Relaxed point defects in AgSiCuCdSe4 (I-4)

Each is one defect in a periodic cell, named by the atoms that it adds and removes. Nearby atoms may have rearranged, and its site needn't be the most stable one. Unless it was free, the lattice is the bulk crystal's, which may come from another functional.

One Se vacancy (Ag6Cd6Cu6Se23Si6, charge +2), loosely relaxed in r2SCAN+rVV10:
47
Lattice="-8.8606 2.9535 -5.4096 -2.9535 8.8606 5.4096 2.9535 8.8606 -5.4096" pbc="T T T"
Cu -5.938 8.291 -7.871
Cd -2.697 11.316 -7.551
Cu -6.475 15.164 -7.591
Se -7.068 13.066 -6.863
Se -4.847 10.229 -6.727
Se -7.536 7.256 -6.435
Si -5.459 6.552 -6.083
Ag -8.67 14.766 -5.638
Ag -2.873 8.943 -5.431
Si -5.89 11.779 -5.393
Si -5.921 17.805 -5.337
Se -4.448 7.146 -4.156
Se -4.324 12.955 -4.229
Se -1.331 10.587 -4.062
Se -7.267 16.423 -4.053
Se -7.313 10.666 -3.994
Se 1.462 6.812 -3.918
Cu -2.95 5.804 -2.807
Cd 0.003 8.696 -2.774
Cu -8.975 11.865 -2.764
Cd -5.642 14.684 -2.795
Cd -5.918 8.833 -2.739
Cu -2.918 11.756 -2.701
Se -7.679 13.474 -1.51
Se -1.884 7.45 -1.437
Se -1.686 13.315 -1.37
Se -1.668 1.574 -1.268
Se -4.161 4.385 -1.292
Se -4.248 10.32 -1.348
Se -4.09 16.183 -1.265
Se -7.674 7.506 -1.25
Se -10.084 10.44 -1.188
Si -3.011 8.901 -0.062
Ag -6.039 11.886 -0.128
Ag -0.432 17.361 -0.139
Ag -5.851 6.024 0.006
Si -2.922 14.658 0.002
Si -2.897 2.999 0.053
Ag -0.188 6.298 0.128
Se -1.471 10.121 1.131
Se -4.432 13.451 1.219
Se -1.464 4.277 1.311
Se -4.365 7.707 1.344
Se -7.375 10.137 1.322
Cd -2.961 11.72 2.538
Cd -2.905 6.003 2.755
Cu -5.871 8.917 2.763

One Se vacancy (Ag6Cd6Cu6Se23Si6, charge -2), loosely relaxed in r2SCAN+rVV10:
47
Lattice="-8.8606 2.9535 -5.4096 -2.9535 8.8606 5.4096 2.9535 8.8606 -5.4096" pbc="T T T"
Cu -5.913 9.091 -8.286
Cd -3.859 12.701 -7.979
Cu -5.85 14.48 -7.912
Se -7.064 7.443 -7.01
Se -4.66 10.371 -6.695
Se -7.281 13.115 -6.524
Si -6.154 5.743 -5.639
Ag -2.969 8.733 -5.422
Si -5.973 11.639 -5.345
Ag -8.153 4.544 -4.846
Se 1.496 7.265 -4.377
Se -4.589 6.942 -4.247
Se -1.382 10.511 -4.119
Se -4.496 12.907 -4.1
Se -7.313 16.53 -4.109
Se -7.396 10.416 -4.037
Cu -3.026 5.821 -2.786
Cd -5.847 8.672 -2.755
Cd -5.859 14.772 -2.782
Cd 0.043 8.718 -2.739
Cu -8.865 11.724 -2.656
Cu -2.931 11.704 -2.714
Se -7.565 13.333 -1.459
Se -4.119 4.141 -1.426
Se -1.761 7.317 -1.355
Se -1.716 13.329 -1.405
Se -4.119 16.19 -1.402
Se -7.651 7.406 -1.269
Se -4.197 10.198 -1.311
Se -1.501 1.436 -1.156
Se -10.113 10.413 -1.085
Ag -5.856 5.702 -0.176
Ag 0.014 5.713 -0.081
Si -2.923 14.765 -0.064
Si -2.869 2.88 0.006
Si -2.962 8.762 -0.018
Ag -6.064 11.665 0.023
Si -8.79 8.934 0.068
Ag -0.109 11.872 0.108
Se -4.414 13.521 1.169
Se -4.392 7.531 1.294
Se -1.568 9.983 1.334
Se -1.421 4.032 1.44
Se -7.589 10.189 1.551
Cu -5.815 8.958 2.661
Cd -2.985 11.855 2.654
Cd -2.778 5.958 2.787

One Se vacancy (Ag6Cd6Cu6Se23Si6, charge +1, atomic moments summing to 0.6 μB), loosely relaxed in r2SCAN+rVV10:
47
Lattice="-8.8606 2.9535 -5.4096 -2.9535 8.8606 5.4096 2.9535 8.8606 -5.4096" pbc="T T T"
Cu -5.971 8.357 -7.883
Cu -6.48 15.142 -7.615
Cd -2.67 11.266 -7.544
Se -7.106 13.067 -6.845
Se -4.849 10.244 -6.713
Se -7.489 7.191 -6.358
Si -5.246 6.735 -6.221
Ag -8.692 14.794 -5.626
Ag -2.949 8.835 -5.369
Si -5.89 11.795 -5.389
Se -4.332 12.995 -4.238
Se -4.518 7.089 -4.054
Se -1.374 10.563 -4.087
Se -7.282 16.456 -4.09
Se -7.305 10.68 -3.992
Se 1.438 6.853 -3.946
Cu -2.946 5.81 -2.792
Cd -0.036 8.697 -2.767
Cd -5.75 14.641 -2.784
Cd -5.888 8.86 -2.745
Cu -2.933 11.768 -2.719
Cu -8.944 11.888 -2.743
Se -1.863 7.428 -1.379
Se -1.709 13.329 -1.374
Se -7.685 13.44 -1.422
Se -1.681 1.585 -1.299
Se -4.161 4.366 -1.296
Se -7.669 7.503 -1.299
Se -4.228 10.335 -1.321
Se -4.132 16.165 -1.294
Se -10.08 10.425 -1.221
Ag -0.442 17.352 -0.206
Ag -6.02 11.903 -0.098
Ag -5.843 6.038 -0.032
Si -8.878 8.919 0.035
Si -2.99 8.909 -0.044
Si -2.951 14.676 -0.004
Si -2.912 2.977 0.053
Ag -0.077 6.239 0.062
Se -1.465 10.126 1.162
Se -1.483 4.264 1.298
Se -4.363 7.705 1.341
Se -7.379 10.113 1.297
Se -4.406 13.454 1.258
Cd -2.879 11.775 2.604
Cd -2.908 5.99 2.749
Cu -5.885 8.902 2.76

One Se vacancy (Ag6Cd6Cu6Se23Si6, charge -1, atomic moments summing to 0.6 μB), relaxed in r2SCAN+rVV10:
47
Lattice="-8.8606 2.9535 -5.4096 -2.9535 8.8606 5.4096 2.9535 8.8606 -5.4096" pbc="T T T"
Cu -5.881 9.009 -8.239
Cd -3.807 12.702 -8.034
Cu -5.894 14.547 -7.963
Se -7.082 7.39 -6.937
Se -4.638 10.422 -6.756
Se -7.243 13.115 -6.618
Si -6.073 5.807 -5.551
Ag -2.952 8.789 -5.484
Si -5.951 11.675 -5.37
Ag -8.143 4.596 -4.875
Se 1.502 7.192 -4.311
Se -4.553 7.015 -4.223
Se -7.382 10.456 -4.067
Se -1.401 10.529 -4.126
Se -4.503 12.941 -4.098
Se -7.318 16.468 -4.106
Cu -3.005 5.845 -2.795
Cd 0.016 8.715 -2.778
Cd -5.865 8.728 -2.722
Cu -2.949 11.719 -2.721
Cd -5.882 14.75 -2.715
Cu -8.874 11.695 -2.641
Se -4.13 4.157 -1.476
Se -1.759 7.335 -1.361
Se -7.626 13.302 -1.383
Se -1.719 13.305 -1.389
Se -4.112 16.173 -1.381
Se -7.639 7.378 -1.281
Se -4.192 10.217 -1.298
Se -1.509 1.43 -1.145
Se -10.111 10.372 -1.079
Ag -5.834 5.708 -0.171
Ag -0.001 5.759 -0.071
Si -2.901 2.883 -0.018
Si -2.966 8.762 -0.016
Si -2.922 14.737 -0.047
Si -8.8 8.892 0.079
Ag -6.064 11.638 0.057
Ag -0.083 11.817 0.061
Se -4.418 13.5 1.182
Se -4.401 7.538 1.298
Se -1.544 9.968 1.329
Se -1.46 4.067 1.397
Se -7.606 10.154 1.555
Cd -2.985 11.813 2.622
Cu -5.822 8.95 2.67
Cd -2.82 5.958 2.806

One Se vacancy (Ag6Cd6Cu6Se23Si6, charge -3, atomic moments summing to 0.5 μB), relaxed in r2SCAN+rVV10:
47
Lattice="-8.8606 2.9535 -5.4096 -2.9535 8.8606 5.4096 2.9535 8.8606 -5.4096" pbc="T T T"
Cu -5.912 9.068 -8.245
Cu -5.909 14.455 -8.012
Cd -3.851 12.841 -7.901
Se -7.088 7.406 -6.986
Se -4.662 10.407 -6.696
Se -7.279 13.125 -6.501
Si -6.164 5.685 -5.62
Ag -2.978 8.778 -5.394
Si -5.969 11.645 -5.324
Ag -8.09 4.283 -4.862
Se -4.586 6.952 -4.272
Se 1.496 7.255 -4.333
Se -1.35 10.513 -4.124
Se -4.491 12.926 -4.083
Se -7.31 16.559 -4.099
Se -7.39 10.393 -4.03
Cu -3.067 5.809 -2.792
Cd -5.843 14.81 -2.782
Cd -5.861 8.617 -2.717
Cd 0.052 8.735 -2.718
Cu -8.867 11.705 -2.656
Cu -2.884 11.737 -2.733
Se -7.545 13.332 -1.491
Se -4.12 4.129 -1.417
Se -1.761 7.308 -1.376
Se -1.693 13.358 -1.399
Se -4.111 16.209 -1.375
Se -7.726 7.416 -1.272
Se -4.176 10.204 -1.349
Se -1.423 1.35 -1.161
Se -10.192 10.534 -1.025
Ag -5.899 5.718 -0.256
Ag -0.009 5.702 -0.08
Si -2.808 2.858 -0.032
Si -2.965 8.755 -0.045
Ag -6.078 11.642 -0.022
Si -2.928 14.762 -0.039
Si -8.811 9.005 0.063
Ag -0.091 11.895 0.109
Se -4.408 7.523 1.249
Se -4.431 13.503 1.177
Se -1.557 9.973 1.296
Se -1.447 4.062 1.465
Se -7.57 10.194 1.57
Cd -2.998 11.82 2.644
Cu -5.786 8.947 2.658
Cd -2.768 6.026 2.799

One Ag vacancy (Ag5Cd6Cu6Se24Si6, charge -1), relaxed in r2SCAN+rVV10:
47
Lattice="-8.8606 2.9535 -5.4096 -2.9535 8.8606 5.4096 2.9535 8.8606 -5.4096" pbc="T T T"
Cu -5.964 8.913 -8.175
Se -7.11 7.343 -6.755
Se -4.689 10.395 -6.753
Se -7.127 13.237 -6.745
Si -5.932 5.894 -5.411
Ag -2.937 8.866 -5.44
Si -5.917 11.806 -5.434
Se -7.437 4.62 -4.291
Se 1.52 7.197 -4.267
Se -4.475 7.129 -4.117
Se -7.346 10.59 -4.107
Se -1.437 10.597 -4.1
Se -4.49 13.022 -4.104
Se -7.335 16.501 -4.099
Cd -5.97 3.013 -2.807
Cu -8.811 5.863 -2.779
Cd 0.064 8.815 -2.797
Cu -2.944 5.913 -2.714
Cd -5.901 8.858 -2.71
Cu -8.887 11.756 -2.662
Cu -2.96 11.808 -2.712
Cd -5.906 14.771 -2.706
Se -4.187 4.367 -1.343
Se -7.645 7.416 -1.339
Se -1.713 7.455 -1.335
Se -4.171 10.282 -1.297
Se -7.639 13.347 -1.329
Se -1.739 13.337 -1.33
Se -4.152 16.164 -1.319
Se -1.655 1.449 -1.133
Se -10.126 10.375 -1.149
Si -2.954 2.937 -0.028
Ag -5.895 5.913 0.005
Ag -0.014 5.872 0.001
Si -8.867 8.865 -0.025
Si -2.942 8.852 0.008
Ag -5.946 11.797 0.026
Ag -0.01 11.808 0.001
Si -2.926 14.759 0.029
Se -1.57 4.184 1.343
Se -4.373 7.648 1.336
Se -1.525 10.074 1.338
Se -4.371 13.521 1.325
Se -7.435 10.043 1.355
Cd -2.897 5.971 2.8
Cu -5.852 8.914 2.78
Cd -3 11.755 2.797

One Cd vacancy (Ag6Cd5Cu6Se24Si6, charge -2), relaxed in r2SCAN+rVV10:
47
Lattice="-8.8606 2.9535 -5.4096 -2.9535 8.8606 5.4096 2.9535 8.8606 -5.4096" pbc="T T T"
Cu -5.842 8.778 -8.207
Cd -2.954 11.777 -8.107
Cu -5.887 14.757 -8.099
Se -7.149 7.35 -6.721
Se -4.697 10.362 -6.707
Se -7.115 13.23 -6.694
Ag -2.836 8.713 -5.561
Si -5.875 5.865 -5.488
Si -0.022 11.803 -5.421
Si -5.94 17.696 -5.352
Si -5.851 11.829 -5.344
Ag -3.087 14.657 -5.258
Ag -8.722 14.894 -5.243
Se -7.318 4.682 -4.115
Se -4.506 7.139 -4.117
Se 1.422 7.093 -4.103
Se -7.365 10.595 -4.099
Se -1.471 10.573 -4.134
Se -4.706 13.123 -3.898
Se -7.081 16.424 -3.9
Cu -2.995 11.901 -2.791
Cu -2.97 5.903 -2.74
Cd -5.915 8.877 -2.703
Cd 0.033 8.88 -2.714
Cd -0.028 14.783 -2.677
Cu -8.767 11.896 -2.6
Cu -3.058 17.664 -2.637
Se -7.529 13.605 -1.518
Se -4.264 15.941 -1.523
Se -1.758 1.529 -1.345
Se -4.2 4.406 -1.284
Se -7.63 7.448 -1.3
Se -1.745 7.445 -1.341
Se -10.051 10.286 -1.321
Se -4.163 10.313 -1.315
Se -1.686 13.285 -1.273
Ag -6.04 11.951 -0.148
Si -2.981 14.793 -0.085
Ag -0.024 5.904 0.005
Si -2.964 8.869 -0.006
Ag -0.008 17.708 -0.001
Se -1.549 4.152 1.332
Se -4.409 7.654 1.305
Se -7.386 10.123 1.264
Se -1.498 10.056 1.314
Se -4.384 13.545 1.276
Cd -2.936 11.825 2.669

One Cd vacancy (Ag6Cd5Cu6Se24Si6, charge -1, atomic moments summing to 0.8 μB), loosely relaxed in r2SCAN+rVV10:
47
Lattice="-8.8606 2.9535 -5.4096 -2.9535 8.8606 5.4096 2.9535 8.8606 -5.4096" pbc="T T T"
Cu -5.859 8.794 -8.185
Cd -2.954 11.782 -8.103
Cu -5.884 14.764 -8.092
Se -7.139 7.337 -6.719
Se -4.685 10.359 -6.695
Se -7.106 13.239 -6.688
Ag -2.829 8.699 -5.577
Si -5.872 5.865 -5.465
Ag 2.937 8.86 -5.403
Si -0.019 11.81 -5.419
Si -5.927 17.706 -5.366
Si -5.849 11.828 -5.348
Ag -3.077 14.649 -5.266
Ag -8.763 14.874 -5.279
Se -7.318 4.684 -4.107
Se -4.494 7.147 -4.117
Se 1.416 7.104 -4.099
Se -7.361 10.597 -4.107
Se -1.466 10.559 -4.148
Se -4.679 13.109 -3.895
Se -7.142 16.44 -3.946
Cu -2.965 11.889 -2.787
Cu -2.973 5.896 -2.742
Cd -5.909 8.883 -2.704
Cd 0.025 8.885 -2.698
Cd -0.021 14.793 -2.694
Cu -8.771 11.904 -2.599
Cu -3.07 17.67 -2.621
Se -7.529 13.596 -1.506
Se -4.259 15.923 -1.533
Se -1.757 1.532 -1.341
Se -4.201 4.406 -1.285
Se -1.745 7.432 -1.34
Se -7.624 7.45 -1.297
Se -10.061 10.303 -1.314
Se -4.156 10.318 -1.306
Se -1.691 13.299 -1.283
Ag -6.03 11.949 -0.146
Si -2.987 14.794 -0.068
Ag -0.016 5.899 0
Si -2.969 8.851 -0.012
Se -1.542 4.156 1.331
Se -4.423 7.662 1.308
Se -7.388 10.125 1.269
Se -1.495 10.05 1.303
Se -4.387 13.536 1.28
Cd -2.938 11.815 2.675

One Si vacancy (Ag6Cd6Cu6Se24Si5, charge -4), loosely relaxed in r2SCAN+rVV10:
47
Lattice="-8.8606 2.9535 -5.4096 -2.9535 8.8606 5.4096 2.9535 8.8606 -5.4096" pbc="T T T"
Ag -5.975 11.826 -10.602
Cu -6.102 14.795 -8.088
Cu -5.669 8.841 -8.04
Cd -3.078 11.618 -8.027
Se -7.111 7.346 -6.706
Se -7.001 13.177 -6.681
Se -4.8 10.462 -6.628
Ag -3.097 8.854 -5.684
Si -5.911 5.885 -5.399
Si -5.892 17.645 -5.404
Ag -8.776 9.012 -5.217
Ag -2.956 14.651 -5.172
Se -1.479 10.603 -4.182
Se -7.28 10.752 -4.164
Se -4.523 12.92 -4.192
Se -4.522 7.154 -4.08
Se -7.293 16.408 -4.109
Se -7.324 4.732 -4.018
Se 1.405 7.064 -3.921
Cd -6.115 8.977 -2.826
Cu -2.961 11.966 -2.763
Cd -5.72 14.635 -2.807
Cu -2.963 5.947 -2.722
Cu -8.864 11.625 -2.706
Cd 0.016 14.746 -2.677
Cd 0.079 9.106 -2.625
Se -4.189 4.352 -1.405
Se -1.708 7.479 -1.362
Se -4.138 10.266 -1.398
Se -7.689 13.365 -1.384
Se -1.704 1.53 -1.305
Se -7.626 7.389 -1.31
Se -4.139 16.201 -1.268
Se -10.144 10.274 -1.186
Se -1.703 13.339 -1.235
Ag 0.095 11.69 -0.225
Ag -5.893 11.839 -0.155
Si -3.002 2.967 -0.041
Si -2.947 8.874 -0.044
Si -2.911 14.799 0.056
Se -1.541 4.237 1.205
Se -7.397 10.086 1.25
Se -4.361 7.634 1.299
Se -1.528 10.05 1.327
Se -4.393 13.538 1.296
Cu -5.9 8.87 2.694
Cd -2.904 11.83 2.704

One Si vacancy (Ag6Cd6Cu6Se24Si5, charge -3, atomic moments summing to 0.8 μB), relaxed in r2SCAN+rVV10:
47
Lattice="-8.8606 2.9535 -5.4096 -2.9535 8.8606 5.4096 2.9535 8.8606 -5.4096" pbc="T T T"
Ag -5.964 11.824 -10.634
Cu -5.712 8.847 -8.055
Cu -6.035 14.781 -8.104
Cd -3.067 11.661 -8.037
Se -7.129 7.364 -6.687
Se -4.831 10.481 -6.675
Se -7.002 13.213 -6.696
Ag -3.117 8.897 -5.614
Ag -8.773 14.646 -5.507
Si -5.896 5.901 -5.419
Si -5.896 17.659 -5.397
Ag -8.828 9.011 -5.183
Ag -2.948 14.654 -5.171
Se -1.465 10.581 -4.162
Se -7.272 10.745 -4.199
Se -4.52 12.921 -4.206
Se -4.519 7.172 -4.081
Se -7.288 16.412 -4.079
Se -7.308 4.733 -4.05
Se 1.403 7.06 -3.97
Cd -6.129 8.98 -2.82
Cu -2.954 11.946 -2.792
Cd -5.71 14.616 -2.784
Cu -2.964 5.949 -2.731
Cu -8.839 11.612 -2.732
Cd 0.009 14.767 -2.677
Cd 0.098 9.036 -2.63
Se -4.181 4.361 -1.388
Se -1.706 7.461 -1.354
Se -4.135 10.263 -1.413
Se -7.688 13.36 -1.39
Se -1.701 1.527 -1.309
Se -7.616 7.393 -1.284
Se -1.701 13.324 -1.257
Se -4.16 16.214 -1.267
Se -10.129 10.279 -1.199
Ag -5.898 11.814 -0.153
Si -2.995 2.953 -0.042
Si -2.946 8.877 -0.048
Si -2.93 14.783 0.026
Se -1.552 4.208 1.245
Se -4.361 7.645 1.295
Se -1.524 10.042 1.339
Se -7.408 10.09 1.27
Se -4.401 13.532 1.281
Cu -5.9 8.868 2.695
Cd -2.906 11.842 2.704

One interstitial Se atom (Ag6Cd6Cu6Se25Si6, charge -2), loosely relaxed in r2SCAN+rVV10:
49
Lattice="-8.8606 2.9535 -5.4096 -2.9535 8.8606 5.4096 2.9535 8.8606 -5.4096" pbc="T T T"
Cu -5.921 8.81 -8.212
Cd -3.023 11.795 -8.112
Cu -6.001 14.867 -8.006
Se -7.136 12.925 -7.082
Se -7.144 7.312 -6.731
Se -4.711 10.294 -6.747
Ag -8.128 15.075 -6.169
Si -6.03 11.719 -5.516
Si -5.948 5.916 -5.395
Ag -3.185 14.59 -5.376
Si -0.05 11.812 -5.347
Ag -3.085 8.982 -5.201
Se 1.439 7.106 -4.174
Se -7.431 10.483 -4.177
Se -7.393 4.736 -4.06
Se -1.571 4.799 -4.072
Se -4.728 12.867 -4.122
Se -4.608 7.147 -4.005
Se -7.17 16.475 -4.036
Se -1.497 10.74 -3.928
Cd -0.276 8.639 -2.957
Cu -3.102 5.923 -2.652
Cd -5.84 9.047 -2.615
Cu -8.63 11.732 -2.589
Cu -3.066 17.677 -2.586
Cd -5.674 14.86 -2.546
Se -2.505 14.01 -2.309
Cu -1.897 11.753 -1.798
Se -1.786 1.581 -1.284
Se -4.256 4.35 -1.255
Se -1.831 7.384 -1.256
Se -7.599 7.505 -1.322
Se -3.955 10.391 -1.346
Se -7.593 13.414 -1.286
Se -10.033 10.261 -1.233
Se -4.271 16.401 -0.965
Ag -0.072 5.8 -0.051
Si -2.815 14.513 -0.073
Ag -0.016 0.039 -0.006
Ag -5.776 11.807 -0.044
Si -3.046 8.828 0.086
Si -8.781 8.874 0.086
Se -1.487 12.593 0.393
Se -4.639 7.641 1.175
Se -7.359 10.168 1.322
Se -1.614 4.236 1.383
Se -1.768 9.594 1.75
Cd -3 11.835 2.575
Cd -3.036 6.084 2.734

One interstitial Se atom (Ag6Cd6Cu6Se25Si6, charge -1, atomic moments summing to 0.7 μB), loosely relaxed in r2SCAN+rVV10:
49
Lattice="-8.8606 2.9535 -5.4096 -2.9535 8.8606 5.4096 2.9535 8.8606 -5.4096" pbc="T T T"
Cu -5.951 8.82 -8.212
Cd -3.021 11.825 -8.092
Cu -5.967 14.874 -7.984
Se -7.141 12.964 -7.025
Se -7.147 7.272 -6.793
Se -4.735 10.315 -6.765
Ag -8.103 15.135 -6.123
Si -6.026 11.72 -5.49
Si -5.953 5.903 -5.411
Ag -3.115 8.949 -5.274
Si -0.045 11.824 -5.349
Ag -3.15 14.641 -5.223
Se 1.425 7.103 -4.186
Se -7.441 10.471 -4.183
Se -7.394 4.749 -4.052
Se -1.574 4.809 -4.05
Se -4.692 12.833 -4.084
Se -4.601 7.142 -4.037
Se -1.492 10.669 -3.988
Se -7.197 16.51 -4.018
Cd -0.222 8.641 -2.859
Cu -3.143 5.904 -2.642
Cd -5.879 8.992 -2.646
Cu -8.637 11.719 -2.592
Cd -5.765 14.791 -2.598
Cu -3.074 17.69 -2.581
Se -2.396 14.02 -2.296
Cu -1.986 11.733 -1.934
Se -4.003 10.339 -1.351
Se -1.796 1.567 -1.272
Se -7.582 7.486 -1.262
Se -7.594 13.368 -1.253
Se -4.281 4.376 -1.204
Se -1.841 7.356 -1.25
Se -10.017 10.302 -1.199
Se -4.309 16.343 -1.047
Ag -0.044 5.763 -0.081
Si -2.893 14.6 -0.08
Ag -0.018 0.054 0.033
Ag -5.75 11.792 -0.005
Si -2.996 8.844 0.081
Si -8.778 8.889 0.103
Se -1.59 12.562 0.213
Se -4.56 7.693 1.241
Se -1.59 4.215 1.394
Se -7.366 10.18 1.352
Se -1.644 9.717 1.651
Cd -3.048 11.811 2.576
Cd -2.92 6.118 2.71

One interstitial Ag atom (Ag7Cd6Cu6Se24Si6, charge +1), relaxed in r2SCAN+rVV10:
49
Lattice="-8.8606 2.9535 -5.4096 -2.9535 8.8606 5.4096 2.9535 8.8606 -5.4096" pbc="T T T"
Cu -5.969 8.981 -8.143
Se -6.987 13.191 -6.86
Se -7.161 7.361 -6.749
Se -4.618 10.343 -6.74
Si -5.854 11.77 -5.473
Si -5.923 5.931 -5.428
Si -0.078 11.829 -5.374
Ag -2.936 14.753 -5.4
Ag -2.951 8.883 -5.317
Ag -8.207 13.926 -4.744
Se -7.376 4.724 -4.153
Se -7.348 10.614 -4.159
Se -1.529 4.832 -4.097
Se -4.548 7.178 -4.088
Se 1.349 7.239 -4.111
Se -4.49 13.029 -4.117
Se -7.303 16.541 -4.086
Se -1.501 10.659 -4.026
Cu -8.843 6.025 -2.786
Cu -8.797 11.922 -2.787
Cd -5.941 3.001 -2.75
Cu -3.043 6.015 -2.661
Cd -5.962 8.906 -2.685
Cd -0.082 8.932 -2.652
Cd -5.869 14.767 -2.696
Cd -0.027 14.821 -2.676
Cu -3.033 11.857 -2.646
Se -10.025 10.311 -1.385
Se -4.193 4.384 -1.334
Se -7.632 7.425 -1.305
Se -1.77 7.476 -1.264
Se -4.222 10.311 -1.29
Se -7.624 13.374 -1.303
Se -1.824 13.427 -1.312
Se -4.251 16.308 -1.341
Se -1.825 1.474 -1.21
Ag -0.045 5.902 0.013
Si -8.848 8.884 -0.049
Si -3.024 8.882 0.019
Ag -11.748 11.766 -0.034
Ag -5.885 11.856 0.045
Si -3.047 14.887 -0.042
Ag -1.145 12.942 1.176
Se -1.595 4.214 1.32
Se -4.439 7.657 1.327
Se -7.458 10.128 1.281
Se -1.73 10.117 1.491
Cu -5.951 8.923 2.666
Cd -3.263 11.925 2.874

One interstitial Cu atom (Ag6Cd6Cu7Se24Si6, charge +1), relaxed in r2SCAN+rVV10:
49
Lattice="-8.8606 2.9535 -5.4096 -2.9535 8.8606 5.4096 2.9535 8.8606 -5.4096" pbc="T T T"
Cu -5.896 8.893 -8.133
Cd -2.951 11.783 -8.12
Cu -5.888 14.719 -8.076
Se -7.045 7.332 -6.719
Se -4.712 10.413 -6.718
Se -7.156 13.276 -6.67
Ag -8.847 2.981 -5.388
Si -5.859 5.882 -5.395
Ag -8.813 8.794 -5.395
Ag -2.985 8.936 -5.369
Si -5.926 11.831 -5.399
Si -0.015 11.79 -5.397
Ag -2.99 14.693 -5.398
Se -7.31 4.69 -4.09
Se -4.441 7.122 -4.088
Se 1.433 7.182 -4.07
Se -7.396 10.631 -4.115
Se -7.361 16.536 -4.136
Se -1.447 10.625 -4.044
Se -4.506 13.017 -4.043
Cd -6.036 8.799 -2.833
Cu -2.995 5.87 -2.677
Cd -0.006 8.895 -2.664
Cd -5.912 14.834 -2.735
Cu -2.97 11.837 -2.621
Cu -8.807 11.863 -2.643
Se -4.16 10.135 -1.398
Se -1.742 13.503 -1.39
Se -1.775 1.482 -1.307
Se -4.179 4.344 -1.306
Se -1.69 7.348 -1.322
Se -7.64 7.413 -1.305
Se -10.067 10.327 -1.313
Se -7.569 13.352 -1.301
Se -4.22 16.281 -1.306
Si -2.962 8.727 -0.025
Si -8.854 8.869 -0.029
Ag -5.809 11.766 -0.036
Ag -0.103 11.868 -0.014
Si -2.954 14.901 -0.017
Cu -2.93 11.807 0.082
Se -1.477 4.103 1.303
Se -4.413 7.579 1.302
Se -7.42 10.094 1.275
Se -1.6 10.051 1.309
Se -4.315 13.565 1.288
Cd -2.797 5.942 2.594
Cu -5.924 8.853 2.654
Cd -2.957 11.822 2.917

One interstitial Cd atom (Ag6Cd7Cu6Se24Si6, charge +2), relaxed in r2SCAN+rVV10:
49
Lattice="-8.8606 2.9535 -5.4096 -2.9535 8.8606 5.4096 2.9535 8.8606 -5.4096" pbc="T T T"
Cu -5.891 8.921 -8.25
Se -6.9 13.252 -6.873
Se -7.092 7.398 -6.799
Se -4.593 10.344 -6.798
Si -5.783 11.777 -5.502
Si -5.879 5.943 -5.449
Ag -2.925 8.919 -5.357
Si -0.062 11.854 -5.393
Ag -8.558 13.242 -5.032
Se -7.338 4.765 -4.161
Se -7.298 10.601 -4.207
Se -4.489 7.187 -4.13
Se 1.41 7.229 -4.131
Se -4.429 13.013 -4.126
Se -7.157 16.55 -4.074
Se -1.442 10.642 -4.044
Cd -5.899 3.03 -2.761
Cu -8.771 6.107 -2.812
Cu -8.803 11.809 -2.782
Cu -2.995 6.038 -2.665
Cd -5.88 8.914 -2.717
Cd 0.001 8.942 -2.668
Cu -2.961 11.823 -2.672
Cd -5.818 14.701 -2.681
Cd -0.348 3.264 -2.423
Se -10.058 10.333 -1.356
Se -7.647 13.372 -1.369
Se -4.224 16.329 -1.374
Se -1.812 1.515 -1.251
Se -4.171 4.426 -1.338
Se -7.584 7.495 -1.33
Se -1.747 7.532 -1.27
Se -4.208 10.357 -1.288
Se -1.816 13.459 -1.327
Si -8.79 8.95 -0.073
Ag -5.915 5.908 -0.025
Ag -0.028 5.909 -0.037
Si -3.058 8.895 0.011
Ag -11.764 11.86 -0.033
Ag -5.889 11.933 -0.005
Si -3.033 14.947 -0.047
Cd -0.793 12.745 0.974
Se -1.558 4.227 1.295
Se -4.449 7.646 1.31
Se -7.405 10.185 1.254
Se -4.454 13.727 1.275
Se -1.857 10.121 1.623
Cu -5.927 8.947 2.638
Cd -2.936 5.97 2.681

One interstitial Cd atom (Ag6Cd7Cu6Se24Si6, charge +1, atomic moments summing to 0.6 μB), relaxed in r2SCAN+rVV10:
49
Lattice="-8.8606 2.9535 -5.4096 -2.9535 8.8606 5.4096 2.9535 8.8606 -5.4096" pbc="T T T"
Cu -5.92 8.84 -8.212
Se -6.955 13.247 -6.852
Se -4.633 10.353 -6.82
Se -7.124 7.465 -6.62
Si -5.82 11.778 -5.503
Ag -3.055 14.684 -5.487
Ag -8.825 3.011 -5.433
Si -5.898 5.975 -5.394
Ag -2.992 8.936 -5.361
Ag -8.553 13.308 -4.929
Se -7.304 10.611 -4.175
Se -7.328 4.746 -4.114
Se -4.459 7.167 -4.081
Se 1.415 7.214 -4.138
Se -1.433 10.625 -4.083
Se -4.478 12.991 -4.104
Se -7.156 16.587 -4.131
Cd -5.878 2.988 -2.763
Cu -8.789 6.074 -2.779
Cu -2.967 5.983 -2.658
Cd -5.856 8.926 -2.727
Cd -0.011 8.92 -2.684
Cu -8.748 11.829 -2.715
Cu -2.939 11.814 -2.703
Cd -5.845 14.779 -2.718
Se -1.862 13.55 -1.452
Se -7.579 7.516 -1.36
Se -4.243 16.392 -1.374
Se -1.739 1.584 -1.301
Se -4.172 4.407 -1.335
Se -1.741 7.492 -1.283
Se -4.162 10.332 -1.297
Se -10.019 10.355 -1.317
Se -7.648 13.44 -1.347
Ag -5.834 11.979 -0.077
Si -3.043 14.972 -0.084
Si -2.987 2.99 0.001
Si -3.089 8.806 0.014
Si -8.734 8.971 -0.042
Ag -0.097 5.931 0.071
Cd -0.866 12.77 0.907
Se -4.543 7.558 1.244
Se -7.317 10.232 1.229
Se -4.426 13.727 1.258
Se -1.59 4.209 1.355
Se -1.899 9.898 1.642
Cu -5.873 8.963 2.64
Cd -2.919 6.053 2.683
Cd -3.09 12.074 2.84
